Relaxed structures: Cmcm YGe(111) on R-3m Ba3Nb2O8(01-15)

2 cells of YGe(111) on 1 of Ba3Nb2O8(01-15), with [10-1] along [2-1-10]; the film is strained by +3.8% and +0.8% in the plane and −0.5% along its normal. The learned potential PET-MAD placed the film on the substrate, for up to three pairs of terminations. DFT then relaxed up to 6 Å on each side of the interface, with the rest of the substrate held and the rest of the film rigid, and the same atoms of each slab alone.

The interface (18 Ba, 20 Ge, 12 Nb, 48 O and 20 Y atoms), relaxed in r2SCAN+rVV10:
118
Lattice="6.0061 0 0 -3.003 11.2157 0 0 0 46.08" pbc="T T F"
O 5.446 1.07 6.779
O 4.572 4.498 6.966
O 1.703 4.221 7.228
O 2.743 9.28 7.423
Ba 3.075 6.523 7.837
Ba 3.322 2.288 7.874
Nb 0.086 4.66 7.968
Nb 2.984 11.062 7.99
Ba 0.1 9.059 8.157
O 0.213 6.502 8.301
O 1.752 0.112 8.576
O 4.757 0.196 9.343
O -0.259 3.798 9.576
O -1.627 8.283 10.018
O 2.897 5.455 10.096
O 1.304 8.54 10.363
O 2.926 2.377 10.617
Nb 2.972 8.651 11.176
Ba -0.031 1.906 11.279
Nb 2.993 4.097 11.341
Ba -0.015 6.319 11.261
Ba -0.054 10.879 11.3
O 3.205 10.375 11.816
O 1.495 4.31 12.402
O 4.511 4.31 12.402
O 3.003 7.5 12.608
O 0 9.221 13.244
O 1.495 1.195 13.451
O 4.511 1.195 13.451
O 0 6.311 14.044
Nb 3.003 1.472 14.487
Ba 0 3.65 14.565
Ba 3.003 5.875 14.588
Ba 3.003 10.37 14.576
Nb 0 8.054 14.666
O 3.003 3.214 15.109
O -1.508 8.33 15.702
O 1.508 8.33 15.702
O 3.003 0.304 15.909
O 0 2.025 16.545
O 1.508 5.215 16.752
O 4.498 5.215 16.752
O 3.003 10.332 17.345
Nb 0 5.492 17.787
Ba 3.003 3.175 17.877
Ba 3.003 7.67 17.866
Ba 0 9.896 17.888
Nb 0 0.858 17.967
O 0 7.234 18.409
O 1.508 1.135 19.002
O 4.498 1.135 19.002
O 0 4.325 19.209
O 3.003 6.046 19.845
O -1.495 9.236 20.052
O 1.495 9.236 20.052
O 3.014 3.128 20.598
Ba 0.009 7.2 21.14
Nb 3.004 9.559 21.061
Nb 2.995 4.85 21.241
Ba 2.993 0.499 21.272
Ba -0.039 2.729 21.252
O -0.02 0.091 21.71
O 1.457 5.089 22.238
O 4.459 5.15 22.354
O 2.912 8.358 22.427
O 4.139 1.921 23.202
O -0.507 10.054 23.31
O 1.475 2.249 23.745
O 0.291 7.29 23.806
Ba 2.882 6.669 24.233
Ba 0.068 0.085 24.417
Ba 0.063 4.47 24.53
Nb 3.104 2.421 24.697
Nb -0.121 8.873 24.662
O 2.853 4.213 25.306
O -1.815 8.598 25.459
O 4.97 2.368 25.58
O 1.23 9.777 25.623
Ge 2.439 1.403 27.164
Ge 1.051 7.007 27.17
Y -1.892 7.826 27.529
Y -0.534 2.174 27.579
Y 2.592 4.455 27.695
Y 1.048 10.029 27.836
Ge -0.454 5.128 28.027
Ge -2.044 10.759 28.113
Ge 5.681 0.776 30.092
Y 2.706 1.38 30.113
Ge 4.19 6.409 30.063
Y 1.218 6.979 30.112
Y -0.24 3.712 30.777
Ge 2.758 4.229 30.827
Y -1.721 9.313 30.762
Ge 1.264 9.838 30.876
Ge 2.928 0.009 32.778
Ge 1.427 5.616 32.778
Y -0.06 0.57 32.929
Y -1.561 6.177 32.929
Y 2.998 2.903 33.547
Y 1.496 8.511 33.547
Ge 0.011 3.462 33.698
Ge -1.491 9.07 33.698
Ge 4.659 4.837 35.573
Ge 3.157 10.444 35.573
Y 1.653 5.387 35.726
Y 0.152 10.995 35.726
Y 0.204 2.11 36.319
Y -1.297 7.718 36.319
Ge 3.201 2.687 36.45
Ge 1.699 8.295 36.45
Ge 1.86 3.988 38.49
Y -1.108 4.665 38.489
Ge 0.359 9.596 38.49
Y -2.61 10.273 38.489
Y 3.345 1.409 39.025
Y 1.844 7.017 39.025
Ge 0.274 1.98 39.278
Ge -1.228 7.588 39.278

The strained slab of Cmcm YGe(111) alone (20 Ge and 20 Y atoms), relaxed in r2SCAN+rVV10:
40
Lattice="6.0061 0 0 -3.003 11.2157 0 0 0 25.6" pbc="T T F"
Ge 2.578 1.441 6.761
Ge 1.077 7.049 6.761
Y -0.454 2.037 7.022
Y -1.955 7.645 7.022
Ge -0.481 5.062 7.504
Ge -1.982 10.67 7.504
Y 2.497 4.394 7.563
Y 0.995 10.002 7.563
Ge 5.684 0.779 9.599
Ge 4.182 6.387 9.599
Y 2.691 1.345 9.708
Y 1.189 6.953 9.708
Y -0.259 3.681 10.299
Y -1.761 9.289 10.299
Ge 2.745 4.223 10.462
Ge 1.244 9.831 10.462
Ge 1.39 5.587 12.337
Ge -0.111 11.195 12.337
Y -0.096 0.54 12.489
Y -1.598 6.148 12.489
Y 2.961 2.874 13.107
Y 1.46 8.482 13.107
Ge -0.026 3.433 13.257
Ge -1.527 9.041 13.257
Ge 4.622 4.807 15.132
Ge 3.121 10.415 15.132
Y 1.617 5.357 15.285
Y 0.115 10.965 15.285
Y 0.168 2.081 15.879
Y -1.333 7.689 15.879
Ge 3.164 2.658 16.009
Ge 1.663 8.265 16.009
Ge 1.824 3.959 18.049
Y -1.144 4.636 18.049
Ge 0.322 9.567 18.049
Y -2.646 10.244 18.049
Y 3.309 1.38 18.585
Y 1.807 6.988 18.585
Ge 0.237 1.951 18.838
Ge -1.264 7.559 18.838
